Relaxed structures from a DFT study of these cases:
- the reaction Hf* + HCOOH(g) → Hf(HCOO)* + H* (on O) at a top Hf atom (originally bonded to 6 O) on bare monoclinic HfO2(-111)
- a top Hf atom (originally bonded to 6 O) carrying 1 HCOO (the surface has 1 H on its O atoms) on bare monoclinic HfO2(-111)

They can include metastable forms and reference structures, such as a clean host or a free molecule. Learned potentials proposed many of the starting structures, and made any amorphous part.

A slab (CH2Hf36O74), relaxed in r2SCAN+rVV10 with the first 36 atoms held:
113
Lattice="11.8704 0 0 -4.9449 11.0328 0 0 0 27.5" pbc="T T F"
O 7.925 3.174 6
O 2.319 6.852 6
O -3.286 10.529 6
O 10.59 0.415 6.448
O 4.985 4.093 6.448
O -0.62 7.771 6.448
O 4.385 0.5 6.553
O -1.22 4.177 6.553
O 5.045 7.855 6.553
O 8.164 0.628 6.949
Hf 9.442 2.306 6.904
O 2.559 4.306 6.949
Hf 3.837 5.984 6.904
O -3.046 7.983 6.949
Hf -1.768 9.662 6.904
O 1.771 1.988 7.136
O 8.036 5.665 7.136
O 2.431 9.343 7.136
Hf 3.791 2.556 7.16
Hf -1.815 6.234 7.16
Hf 4.451 9.911 7.16
Hf 6.25 0.095 7.445
Hf 0.579 0.316 7.425
Hf 0.645 3.773 7.445
Hf 6.844 3.994 7.425
Hf 6.91 7.45 7.445
Hf 1.239 7.671 7.425
O 5.826 2.099 7.943
O 0.221 5.776 7.943
O 6.486 9.454 7.943
O -0.571 2.208 8.154
O 5.695 5.886 8.154
O 0.089 9.564 8.154
O 8.513 3.061 8.492
O 2.908 6.738 8.492
O -2.697 10.416 8.492
O 3.739 2.9 9.122
O -1.87 6.558 9.13
O 4.394 10.262 9.132
O 6.642 0.177 9.5
O 1.026 3.857 9.501
O 7.299 7.538 9.494
O 0.229 0.274 9.734
O 6.487 3.94 9.734
O 0.89 7.622 9.73
Hf 5.503 2.02 10.04
Hf -0.119 5.699 10.031
Hf 6.139 9.388 10.024
O 4.221 0.423 10.181
O -1.389 4.105 10.244
O 4.871 7.79 10.17
Hf -0.297 2.254 10.313
Hf 5.984 5.921 10.271
Hf 0.38 9.596 10.273
Hf 8.522 3.515 10.513
Hf 2.937 7.227 10.498
Hf -2.663 10.881 10.468
O 9.646 1.674 10.578
O 4.049 5.352 10.595
O -1.569 9.025 10.562
Hf 2.775 3.769 10.719
Hf -2.841 7.436 10.732
Hf 8.36 0.097 10.768
O 1.776 1.83 11.037
O 8.032 5.505 11.042
O 2.427 9.197 11.051
O 7.231 1.925 11.287
O 1.619 5.603 11.271
O -3.988 9.288 11.27
O 4.464 2.837 11.614
O -1.074 6.585 11.632
O 5.18 10.244 11.635
O 6.029 6.487 12.255
O 0.395 10.059 12.285
O -0.222 2.677 12.351
O 3.22 7.248 12.616
O -2.372 10.941 12.593
O 8.862 3.566 12.672
O 2.427 3.675 12.816
O -3.173 7.375 12.806
O 8.007 0.007 12.855
Hf 1.497 1.712 13.212
O 6.42 3.834 13.343
Hf 7.656 5.471 13.308
Hf 2.002 5.676 13.322
Hf 2.088 9.141 13.348
Hf -3.587 9.356 13.323
Hf 7.638 2.019 13.459
Hf 4.471 3.235 13.57
Hf -1.132 6.926 13.593
Hf 5.156 10.567 13.595
O 0.281 0.117 13.699
O 0.892 7.461 13.656
O 5.685 1.497 13.822
O 0.088 5.125 13.837
Hf -1.279 3.532 13.922
Hf 5.077 7.158 13.86
O 6.395 8.818 13.86
Hf -0.5 10.841 13.873
O 9.655 1.495 14.054
O 3.865 5.279 14.206
O -1.729 8.968 14.215
O 3.261 1.671 14.314
O -2.343 5.427 14.259
O 3.944 9.029 14.322
O 0.474 2.636 14.836
O 6.569 6.232 14.759
O 1.005 9.971 14.778
O 7.79 2.791 15.489
H 0.393 2.201 15.687
O 9.901 3.35 16
C 8.722 3.052 16.298
H 8.467 3.024 17.366

A slab (CH2Hf36O74), relaxed in r2SCAN+rVV10 with the first 36 atoms held:
113
Lattice="11.8704 0 0 -4.9449 11.0328 0 0 0 27.5" pbc="T T F"
O 7.925 3.174 6
O 2.319 6.852 6
O -3.286 10.529 6
O 10.59 0.415 6.448
O 4.985 4.093 6.448
O -0.62 7.771 6.448
O 4.385 0.5 6.553
O -1.22 4.177 6.553
O 5.045 7.855 6.553
O 8.164 0.628 6.949
Hf 9.442 2.306 6.904
O 2.559 4.306 6.949
Hf 3.837 5.984 6.904
O -3.046 7.983 6.949
Hf -1.768 9.662 6.904
O 1.771 1.988 7.136
O 8.036 5.665 7.136
O 2.431 9.343 7.136
Hf 3.791 2.556 7.16
Hf -1.815 6.234 7.16
Hf 4.451 9.911 7.16
Hf 6.25 0.095 7.445
Hf 0.579 0.316 7.425
Hf 0.645 3.773 7.445
Hf 6.844 3.994 7.425
Hf 6.91 7.45 7.445
Hf 1.239 7.671 7.425
O 5.826 2.099 7.943
O 0.221 5.776 7.943
O 6.486 9.454 7.943
O -0.571 2.208 8.154
O 5.695 5.886 8.154
O 0.089 9.564 8.154
O 8.513 3.061 8.492
O 2.908 6.738 8.492
O -2.697 10.416 8.492
O 3.742 2.902 9.123
O -1.874 6.554 9.13
O 4.39 10.25 9.133
O 6.641 0.175 9.498
O 1.027 3.865 9.5
O 7.297 7.525 9.499
O 0.227 0.269 9.741
O 6.496 3.946 9.731
O 0.885 7.617 9.726
Hf 5.505 2.02 10.037
Hf -0.123 5.694 10.034
Hf 6.142 9.388 10.024
O 4.223 0.43 10.194
O -1.391 4.101 10.232
O 4.875 7.784 10.199
Hf -0.282 2.25 10.315
Hf 5.97 5.917 10.271
Hf 0.378 9.596 10.269
Hf 8.537 3.488 10.5
Hf 2.926 7.221 10.486
Hf -2.669 10.902 10.493
O 9.647 1.662 10.57
O 4.039 5.357 10.58
O -1.569 9.026 10.554
Hf 2.766 3.756 10.729
Hf -2.829 7.453 10.723
Hf 8.356 0.092 10.769
O 1.781 1.846 11.032
O 2.42 9.19 11.047
O 8.04 5.488 11.058
O 7.23 1.927 11.282
O 1.613 5.604 11.285
O -3.988 9.28 11.267
O 4.5 2.884 11.611
O -1.082 6.581 11.634
O 5.171 10.229 11.635
O -0.251 2.685 12.322
O 6.033 6.412 12.294
O 0.379 10.044 12.279
O 3.24 7.237 12.605
O -2.374 10.913 12.605
O 8.822 3.573 12.678
O 2.452 3.692 12.833
O -3.191 7.352 12.8
O 8 0 12.851
Hf 7.77 5.393 13.201
Hf 1.409 1.77 13.338
Hf 1.993 5.672 13.338
Hf -3.591 9.343 13.322
Hf 2.051 9.165 13.352
Hf 7.65 2.007 13.479
O 6.439 3.863 13.541
Hf 4.473 3.206 13.569
Hf -1.131 6.924 13.602
O 0.898 7.471 13.628
Hf 5.156 10.552 13.593
O 0.253 0.066 13.664
O 5.675 1.477 13.72
Hf 4.988 7.176 13.793
O 6.383 8.743 13.849
O 0.097 5.161 13.879
Hf -0.539 10.853 13.852
O 9.65 1.473 14.035
Hf -1.165 3.456 14.031
O -1.738 8.942 14.216
O 3.282 1.674 14.315
O 3.885 5.331 14.252
O -2.351 5.434 14.277
O 3.931 9.006 14.307
O 0.435 2.61 14.799
O 0.982 9.989 14.773
O 6.584 6.232 14.874
H 6.341 5.494 15.443
O 7.7 2.527 15.576
O 9.75 3.326 16.01
C 8.636 2.888 16.35
H 8.425 2.819 17.427
